Relaxed surfaces of Ni4AuAl3 (P4/mmm)

Miller indices refer to the conventional cell with roughly a = 3.9 Å, c = 6.5 Å. A slab's termination, or an adsorbate's site, needn't be the most stable one. Unless it was free, the lattice is the bulk crystal's, which may come from another functional.

A (001) slab (6 Al, 2 Au and 8 Ni atoms), relaxed in RPBE with the first 10 atoms held:
16
Lattice="3.9814 0 0 0 3.9814 0 0 0 25.5373" pbc="T T F"
Ni 1.991 0 5.848
Ni 0 1.991 5.848
Al 0 0 7.274
Al 1.991 1.991 7.258
Ni 1.991 0 8.834
Ni 0 1.991 8.834
Au 0 0 10.624
Al 1.991 1.991 10.624
Ni 1.991 0 12.414
Ni 0 1.991 12.414
Al 0 0 13.903
Al 1.991 1.991 13.904
Ni 1.991 0 15.43
Ni 0 1.991 15.43
Al 1.991 1.991 17.021
Au 0 0 17.273

A (001) slab with CO added as an adsorbate (12 Al, 4 Au, 1 C, 16 Ni and 1 O atoms), relaxed in RPBE with the first 20 atoms held:
34
Lattice="3.9814 3.9814 0 -3.9814 3.9814 0 0 0 25.5373" pbc="T T F"
Au 0 0 5.765
Au 0 3.981 5.765
Al -1.991 1.991 6.02
Al 1.991 1.991 6.02
Ni 0 1.991 7.611
Ni -1.991 3.981 7.611
Ni 1.991 3.981 7.611
Ni 0 5.972 7.611
Al 0 0 9.137
Al -1.991 1.991 9.137
Al 1.991 1.991 9.137
Al 0 3.981 9.137
Ni 0 1.991 10.624
Ni -1.991 3.981 10.624
Ni 1.991 3.981 10.624
Ni 0 5.972 10.624
Au 0 0 12.414
Al -1.991 1.991 12.414
Al 1.991 1.991 12.414
Au 0 3.981 12.414
Ni 0.025 1.97 14.234
Ni 2.017 3.932 14.177
Ni -2.011 4.007 14.234
Ni -0.049 5.998 14.177
Al 1.963 5.944 15.645
Al 0.018 3.999 15.653
Al 0.003 0.003 15.808
Al 1.975 1.975 15.852
Ni -0.136 2.096 17.232
Ni -1.885 3.845 17.232
Ni 1.966 4.011 17.158
Ni 0.03 5.947 17.158
C -1.052 2.93 18.697
O -1.07 2.911 19.872

A (001) slab with CO added as an adsorbate (12 Al, 4 Au, 1 C, 16 Ni and 1 O atoms), relaxed in RPBE with the first 20 atoms held:
34
Lattice="3.9814 3.9814 0 -3.9814 3.9814 0 0 0 25.5373" pbc="T T F"
Au 0 0 5.765
Au 0 3.981 5.765
Al -1.991 1.991 6.02
Al 1.991 1.991 6.02
Ni 0 1.991 7.611
Ni -1.991 3.981 7.611
Ni 1.991 3.981 7.611
Ni 0 5.972 7.611
Al 0 0 9.137
Al -1.991 1.991 9.137
Al 1.991 1.991 9.137
Al 0 3.981 9.137
Ni 0 1.991 10.624
Ni -1.991 3.981 10.624
Ni 1.991 3.981 10.624
Ni 0 5.972 10.624
Au 0 0 12.414
Al -1.991 1.991 12.414
Al 1.991 1.991 12.414
Au 0 3.981 12.414
Ni 0.076 1.991 14.21
Ni 1.99 3.904 14.21
Ni -1.991 4.059 14.21
Ni -0.079 5.972 14.209
Al 1.988 5.972 15.518
Al -0.001 3.982 15.762
Al 3.981 3.981 15.762
Al 1.99 1.991 15.95
Ni -0.187 1.991 17.214
Ni -1.992 3.796 17.215
Ni 1.99 4.166 17.215
Ni 0.183 5.972 17.216
C -1.99 1.991 18.305
O -1.99 1.991 19.512

A (001) slab with CO added as an adsorbate (12 Al, 4 Au, 1 C, 16 Ni and 1 O atoms), relaxed in RPBE with the first 20 atoms held:
34
Lattice="3.9814 3.9814 0 -3.9814 3.9814 0 0 0 25.5373" pbc="T T F"
Au 0 0 5.765
Au 0 3.981 5.765
Al -1.991 1.991 6.02
Al 1.991 1.991 6.02
Ni 0 1.991 7.611
Ni -1.991 3.981 7.611
Ni 1.991 3.981 7.611
Ni 0 5.972 7.611
Al 0 0 9.137
Al -1.991 1.991 9.137
Al 1.991 1.991 9.137
Al 0 3.981 9.137
Ni 0 1.991 10.624
Ni -1.991 3.981 10.624
Ni 1.991 3.981 10.624
Ni 0 5.972 10.624
Au 0 0 12.414
Al -1.991 1.991 12.414
Al 1.991 1.991 12.414
Au 0 3.981 12.414
Ni -1.99 3.981 14.179
Ni 1.99 3.981 14.179
Ni 0 5.972 14.156
Ni 0 1.992 14.296
Al 0 4.011 15.725
Al -1.963 5.972 15.742
Al 1.963 5.972 15.742
Al 0 7.934 15.723
Ni 0 1.991 17.21
Ni -1.992 3.981 17.159
Ni 1.992 3.981 17.159
Ni 0 5.974 17.174
C 0 2.01 18.989
O 0 2.022 20.147

A (112) slab (15 Al, 5 Au and 20 Ni atoms), relaxed in r2SCAN:
40
Lattice="5.531 0 0 0 8.4746 0 0 0 22.794" pbc="T T F"
Al 0 0.62 7.077
Al 2.765 0.653 7.101
Au 0 4.866 7.127
Al 2.765 4.86 7.232
Ni 1.321 2.642 7.323
Ni 4.21 2.642 7.323
Ni 1.425 7.067 7.296
Ni 4.106 7.067 7.296
Ni 1.391 0.809 9.185
Ni 4.14 0.809 9.185
Al 0 7.277 9.222
Al 2.765 7.273 9.244
Al 0 3.04 9.385
Au 2.765 3.038 9.409
Ni 1.369 5.246 9.406
Ni 4.162 5.246 9.406
Ni 1.373 7.493 11.222
Ni 4.157 7.493 11.222
Au 0 1.255 11.397
Al 2.765 1.255 11.397
Al 0 5.492 11.397
Al 2.765 5.492 11.397
Ni 1.373 3.492 11.572
Ni 4.157 3.492 11.572
Ni 1.369 5.739 13.388
Ni 4.162 5.739 13.388
Al 0 7.945 13.409
Au 2.765 7.947 13.385
Ni 1.391 1.701 13.609
Ni 4.14 1.701 13.609
Al 0 3.708 13.572
Al 2.765 3.712 13.55
Ni 1.425 3.917 15.498
Ni 4.106 3.917 15.498
Ni 1.321 8.342 15.471
Ni 4.21 8.342 15.471
Al 2.765 6.125 15.562
Al 0 1.89 15.717
Al 2.765 1.857 15.693
Au 0 6.119 15.667

A (100) slab (9 Al, 3 Au and 12 Ni atoms), relaxed in r2SCAN with the first 8 atoms held:
24
Lattice="3.911 0 0 0 6.4208 0 0 0 23.9975" pbc="T T F"
Au 0 0 11.021
Ni 1.955 1.753 11.021
Al 0 3.21 11.021
Ni 1.955 4.668 11.021
Al 1.955 0 12.976
Ni 0 1.753 12.976
Al 1.955 3.21 12.976
Ni 0 4.668 12.976
Al 0 3.21 7.01
Au 0 0 7.122
Ni 1.955 1.789 7.263
Ni 1.955 4.632 7.263
Al 1.955 0 9.034
Ni 0 1.755 9.086
Al 1.955 3.21 9.084
Ni 0 4.666 9.086
Au 0 0 14.928
Ni 1.955 1.774 14.915
Al 0 3.21 14.938
Ni 1.955 4.647 14.915
Al 1.955 0 16.794
Ni 0 1.763 16.8
Ni 0 4.657 16.8
Al 1.955 3.21 17.036

A (001) slab (6 Al, 2 Au and 8 Ni atoms), relaxed in r2SCAN with the first 8 atoms held:
16
Lattice="3.911 0 0 0 3.911 0 0 0 25.3088" pbc="T T F"
Ni 1.955 0 10.025
Ni 0 1.955 10.025
Au 0 0 11.778
Al 1.955 1.955 11.778
Ni 1.955 0 13.531
Ni 0 1.955 13.531
Al 0 0 14.988
Al 1.955 1.955 14.988
Ni 1.955 0 7.103
Ni 0 1.955 7.103
Al 0 0 8.499
Al 1.955 1.955 8.485
Ni 1.955 0 16.484
Ni 0 1.955 16.484
Al 1.955 1.955 18.054
Au 0 0 18.27

A (113) slab (21 Al, 7 Au and 28 Ni atoms), relaxed in r2SCAN with the first 20 atoms held:
56
Lattice="5.531 0 0 2.7655 10.4909 0 0 0 25.5282" pbc="T T F"
Ni 4.148 6.096 11.035
Ni 6.914 6.096 11.035
Al 2.765 8.082 11.341
Al 5.531 8.082 11.341
Ni 4.148 10.067 11.648
Ni 6.914 10.067 11.648
Au 2.765 1.743 12.188
Al 5.531 1.743 12.188
Ni 1.383 3.909 12.728
Ni 4.148 3.909 12.728
Al 2.765 5.895 13.034
Al 5.531 5.895 13.034
Ni 4.148 7.88 13.34
Ni 6.914 7.88 13.34
Au 2.765 10.047 13.88
Al 5.531 10.047 13.88
Ni 1.383 1.722 14.42
Ni 4.148 1.722 14.42
Al 2.765 3.708 14.727
Al 5.531 3.708 14.727
Au 5.531 8.438 7.165
Al 2.765 8.57 7.34
Ni 1.364 0.076 7.712
Ni 4.167 0.076 7.712
Al 2.765 2.068 7.837
Al 5.531 2.084 7.895
Ni 1.452 3.974 8.453
Ni 4.079 3.974 8.453
Au 2.765 6.178 8.561
Al 5.531 6.089 8.773
Ni 4.166 8.234 9.378
Ni 6.896 8.234 9.378
Al 2.765 10.28 9.658
Al 5.531 10.29 9.66
Ni 1.382 1.767 9.942
Ni 4.149 1.767 9.942
Al 2.765 3.934 10.539
Au 5.531 3.917 10.552
Ni 4.133 5.714 15.045
Ni 6.929 5.714 15.045
Al 2.765 7.895 15.532
Au 5.531 7.878 15.523
Ni 4.169 10.055 16.083
Ni 6.893 10.055 16.083
Al 2.765 1.589 16.443
Al 5.531 1.56 16.434
Ni 1.346 3.589 16.737
Ni 4.185 3.589 16.737
Al 5.531 5.721 17.246
Au 2.765 5.701 17.358
Ni 4.079 7.916 17.621
Ni 6.983 7.916 17.621
Al 2.765 9.849 18.196
Al 5.531 9.82 18.169
Ni 1.396 1.324 18.328
Ni 4.135 1.324 18.328

A (113) slab (42 Al, 14 Au and 56 Ni atoms), relaxed in r2SCAN:
112
Lattice="5.531 0 0 0 20.9817 0 0 0 26.0681" pbc="T T F"
Au 2.765 19.21 7.255
Al 0 19.324 7.433
Ni 1.392 10.79 7.482
Ni 4.139 10.79 7.482
Al 0 12.737 7.735
Al 2.765 12.768 7.771
Ni 1.364 0.335 7.877
Ni 4.167 0.335 7.877
Al 0 2.335 8.178
Al 2.765 2.341 8.155
Ni 1.31 14.634 8.416
Ni 4.221 14.634 8.416
Au 0 16.849 8.532
Au 2.765 6.354 8.602
Al 0 6.284 8.744
Al 2.765 16.738 8.763
Ni 1.405 4.193 8.898
Ni 4.126 4.193 8.898
Ni 1.313 8.482 8.887
Ni 4.218 8.482 8.887
Al 2.765 10.417 9.348
Al 0 10.464 9.381
Ni 1.402 18.859 9.452
Ni 4.128 18.859 9.452
Ni 1.4 12.411 9.838
Ni 4.131 12.411 9.838
Al 0 20.893 9.793
Al 2.765 20.902 9.797
Ni 1.379 1.857 10.211
Ni 4.152 1.857 10.211
Al 0 14.515 10.495
Au 2.765 14.523 10.519
Al 2.765 8.127 10.838
Al 2.765 3.926 10.939
Ni 1.406 6.098 10.932
Ni 4.125 6.098 10.932
Al 0 8.14 10.903
Au 0 3.92 11.029
Ni 1.359 16.662 10.985
Ni 4.172 16.662 10.985
Ni 1.403 10.152 11.348
Ni 4.128 10.152 11.348
Al 0 18.64 11.408
Al 2.765 18.629 11.426
Ni 1.379 20.61 11.772
Ni 4.151 20.61 11.772
Al 2.765 12.267 12.048
Au 0 12.268 12.055
Al 0 1.748 12.488
Au 2.765 1.738 12.458
Ni 1.371 14.417 12.69
Ni 4.16 14.417 12.69
Ni 1.419 7.939 12.843
Ni 4.112 7.939 12.843
Al 0 5.895 13.034
Al 2.765 5.895 13.034
Al 0 16.386 13.034
Al 2.765 16.386 13.034
Ni 1.419 3.85 13.225
Ni 4.112 3.85 13.225
Ni 1.371 18.354 13.379
Ni 4.16 18.354 13.379
Al 0 10.041 13.58
Au 2.765 10.051 13.61
Au 0 20.504 14.013
Al 2.765 20.504 14.02
Ni 1.379 12.161 14.296
Ni 4.151 12.161 14.296
Al 2.765 14.142 14.642
Ni 1.403 1.638 14.72
Ni 4.128 1.638 14.72
Al 0 14.131 14.66
Au 0 7.87 15.039
Ni 1.406 5.692 15.137
Ni 4.125 5.692 15.137
Al 2.765 7.863 15.129
Ni 1.359 16.11 15.083
Ni 4.172 16.11 15.083
Al 0 3.649 15.166
Al 2.765 3.663 15.23
Au 2.765 18.248 15.55
Al 0 18.256 15.573
Ni 1.379 9.932 15.857
Ni 4.152 9.932 15.857
Ni 1.4 20.36 16.23
Ni 4.131 20.36 16.23
Al 0 11.878 16.275
Al 2.765 11.869 16.271
Ni 1.402 13.913 16.616
Ni 4.128 13.913 16.616
Al 0 1.325 16.687
Al 2.765 1.373 16.72
Ni 1.313 3.307 17.181
Ni 4.218 3.307 17.181
Ni 1.405 7.596 17.17
Ni 4.126 7.596 17.17
Al 0 5.506 17.324
Al 2.765 16.033 17.305
Au 2.765 5.435 17.466
Au 0 15.923 17.536
Ni 1.31 18.137 17.652
Ni 4.221 18.137 17.652
Al 2.765 9.448 17.913
Al 0 9.454 17.891
Ni 1.364 11.454 18.191
Ni 4.167 11.454 18.191
Al 0 20.034 18.333
Al 2.765 20.003 18.297
Ni 1.392 1 18.586
Ni 4.139 1 18.586
Al 0 13.447 18.635
Au 2.765 13.561 18.813
